Relaxed structures: F-43m ZnS(100) on P4/nmm TmOI(001)

2 cells of ZnS(100) on 2 of TmOI(001), with [001] along [110]; the film is strained by +1.5% and +1.5% in the plane and −1.8% along its normal. The learned potential PET-MAD placed the film on the substrate, for up to three pairs of terminations. DFT then relaxed up to 6 Å on each side of the interface, with the rest of the substrate held and the rest of the film rigid, and the same atoms of each slab alone.

The interface (8 I, 8 O, 14 S, 8 Tm and 14 Zn atoms), relaxed in r2SCAN+rVV10:
52
Lattice="3.8527 3.8527 0 -3.8527 3.8527 0 0 0 48" pbc="T T F"
I -1.927 3.851 6.813
I 1.925 3.851 6.813
Tm 0.001 1.924 8.733
Tm 0.001 5.777 8.733
O -3.851 3.851 9.848
O 0.001 3.851 9.848
O -1.926 5.778 9.848
O 1.927 5.778 9.848
Tm -1.926 3.853 10.961
Tm 1.926 3.853 10.961
I 0 1.926 12.853
I 0 5.779 12.853
I -1.926 3.853 16.09
I 1.926 3.853 16.09
Tm 0 1.922 17.988
Tm 0 5.782 17.988
O 1.926 1.925 19.047
O 0 3.852 19.04
O 1.926 5.778 19.047
O 3.853 3.852 19.055
Tm -1.92 3.852 20.106
Tm 1.919 3.852 20.106
I 0 1.925 21.993
I 0 5.775 21.993
Zn -0.005 3.842 24.705
S -2.119 3.843 25.038
S 2.11 3.843 25.038
Zn -1.931 5.769 26.395
Zn 1.922 5.769 26.395
S -0.004 1.927 27.731
S -0.004 5.758 27.731
Zn -0.003 7.695 29.042
Zn -0.003 3.843 29.056
S -1.93 3.843 30.368
S 1.923 3.843 30.368
Zn -1.93 5.769 31.687
Zn 1.923 5.769 31.687
S -0.003 1.916 33.006
S -0.003 5.769 33.006
Zn -0.003 3.843 34.325
Zn -0.003 7.695 34.325
S -1.93 3.843 35.644
S 1.923 3.843 35.644
Zn 1.925 5.769 36.942
Zn -1.928 5.769 36.963
S -0.016 1.916 38.278
S 0.013 5.768 38.278
Zn -0.003 3.841 39.609
Zn -0.001 7.695 39.608
S 1.925 3.658 40.97
S -1.929 4.036 40.975
Zn 1.921 5.773 41.15

The slab of P4/nmm TmOI(001) alone (8 I, 8 O and 8 Tm atoms), relaxed in r2SCAN+rVV10:
24
Lattice="3.8527 3.8527 0 -3.8527 3.8527 0 0 0 28.8" pbc="T T F"
I -1.927 3.851 6.73
I 1.925 3.851 6.73
Tm 0.001 1.924 8.65
Tm 0.001 5.777 8.65
O -3.851 3.851 9.766
O 0.001 3.851 9.766
O -1.926 5.778 9.765
O 1.927 5.778 9.765
Tm -1.926 3.853 10.878
Tm 1.926 3.853 10.878
I 0 1.926 12.77
I 0 5.779 12.77
I -1.926 3.853 16.007
I 1.926 3.853 16.007
Tm 0 1.927 17.901
Tm 0 5.78 17.901
O 0 0 18.959
O -1.926 1.927 18.959
O 1.926 1.927 18.959
O 0 3.853 18.959
Tm -1.926 3.853 20.016
Tm 1.926 3.853 20.016
I 0 1.927 21.909
I 0 5.78 21.909

The strained slab of F-43m ZnS(100) alone (14 S and 14 Zn atoms), relaxed in r2SCAN+rVV10:
28
Lattice="3.8527 3.8527 0 -3.8527 3.8527 0 0 0 30.24" pbc="T T F"
Zn -0.006 3.841 6.973
S -2.12 3.842 7.156
S 2.109 3.841 7.152
Zn -1.93 5.769 8.515
Zn 1.924 5.767 8.515
S -0.003 1.929 9.851
S -0.003 5.752 9.85
Zn -0.001 3.841 11.179
Zn -0.001 7.692 11.158
S -1.927 3.839 12.485
S 1.926 3.839 12.485
Zn -1.927 5.765 13.804
Zn 1.925 5.765 13.804
S -0.001 1.912 15.123
S -0.001 5.765 15.123
Zn -0.001 3.839 16.442
Zn -0.001 7.691 16.442
S -1.927 3.839 17.761
S 1.926 3.839 17.761
Zn -1.925 5.765 19.08
Zn 1.928 5.765 19.059
S -0.014 1.912 20.396
S 0.015 5.764 20.396
Zn -0.001 3.837 21.726
Zn 0.002 7.691 21.725
S 1.927 3.654 23.088
S -1.926 4.032 23.092
Zn 1.923 5.769 23.267

The interface (8 I, 8 O, 14 S, 8 Tm and 14 Zn atoms), relaxed in r2SCAN+rVV10:
52
Lattice="3.8527 3.8527 0 -3.8527 3.8527 0 0 0 50.4" pbc="T T F"
I -1.927 3.851 6.713
I 1.925 3.851 6.713
Tm 0.001 1.924 8.633
Tm 0.001 5.777 8.633
O -3.851 3.851 9.748
O 0.001 3.851 9.748
O -1.926 5.778 9.748
O 1.927 5.778 9.748
Tm -1.926 3.853 10.861
Tm 1.926 3.853 10.861
I 0 1.926 12.753
I 0 5.779 12.753
I -1.926 3.853 15.99
I 1.926 3.853 15.99
Tm 0 1.927 17.886
Tm 0 5.779 17.886
O 0 0 18.944
O -1.926 1.927 18.944
O 1.927 1.927 18.944
O 0 3.853 18.944
Tm -1.926 3.853 20.004
Tm 1.927 3.853 20.001
I 0 1.927 21.895
I 0 5.78 21.894
S -1.927 3.857 24.797
Zn -1.92 2.397 26.401
Zn -1.92 5.317 26.401
S 0.005 1.931 27.64
S 0.005 5.783 27.64
Zn 0.03 3.857 28.972
Zn 3.831 3.857 28.971
S -1.923 3.856 30.278
S 1.931 3.856 30.3
Zn -1.923 1.93 31.606
Zn 1.93 1.929 31.606
S 0.004 1.929 32.925
S 0.004 5.782 32.925
Zn 0.004 0.003 34.245
Zn 0.004 3.856 34.245
S -1.923 3.856 35.564
S 1.93 3.856 35.564
Zn -1.923 1.93 36.883
Zn 1.93 1.929 36.883
S 0.004 1.931 38.188
S 0.002 5.782 38.212
Zn 0.003 0.03 39.514
Zn 0.004 3.829 39.519
S -1.925 3.858 40.847
S 1.932 3.858 40.848
Zn -1.455 5.785 42.075
Zn 1.457 5.787 42.071
S 0.005 5.777 43.677

The strained slab of F-43m ZnS(100) alone (14 S and 14 Zn atoms), relaxed in r2SCAN+rVV10:
28
Lattice="3.8527 3.8527 0 -3.8527 3.8527 0 0 0 32" pbc="T T F"
S -1.929 3.851 6.549
Zn -1.926 2.4 8.16
Zn -1.926 5.304 8.159
S 0 1.926 9.396
S 0 5.778 9.396
Zn 0.028 3.852 10.728
Zn 3.827 3.852 10.728
S -1.925 3.851 12.034
S 1.928 3.851 12.057
Zn -1.923 1.925 13.361
Zn -1.923 5.777 13.361
S 0.004 1.925 14.68
S 0.004 5.777 14.68
Zn -3.849 3.851 16
Zn 0.004 3.851 16
S -1.923 3.851 17.319
S 1.93 3.851 17.319
Zn -1.923 1.925 18.638
Zn -1.923 5.777 18.638
S 0.004 1.926 19.943
S 0.002 5.777 19.967
Zn 0.003 0.025 21.269
Zn 0.004 3.824 21.274
S -1.925 3.853 22.602
S 1.933 3.853 22.603
Zn -1.455 5.78 23.83
Zn 1.457 5.782 23.826
S 0.005 5.772 25.432
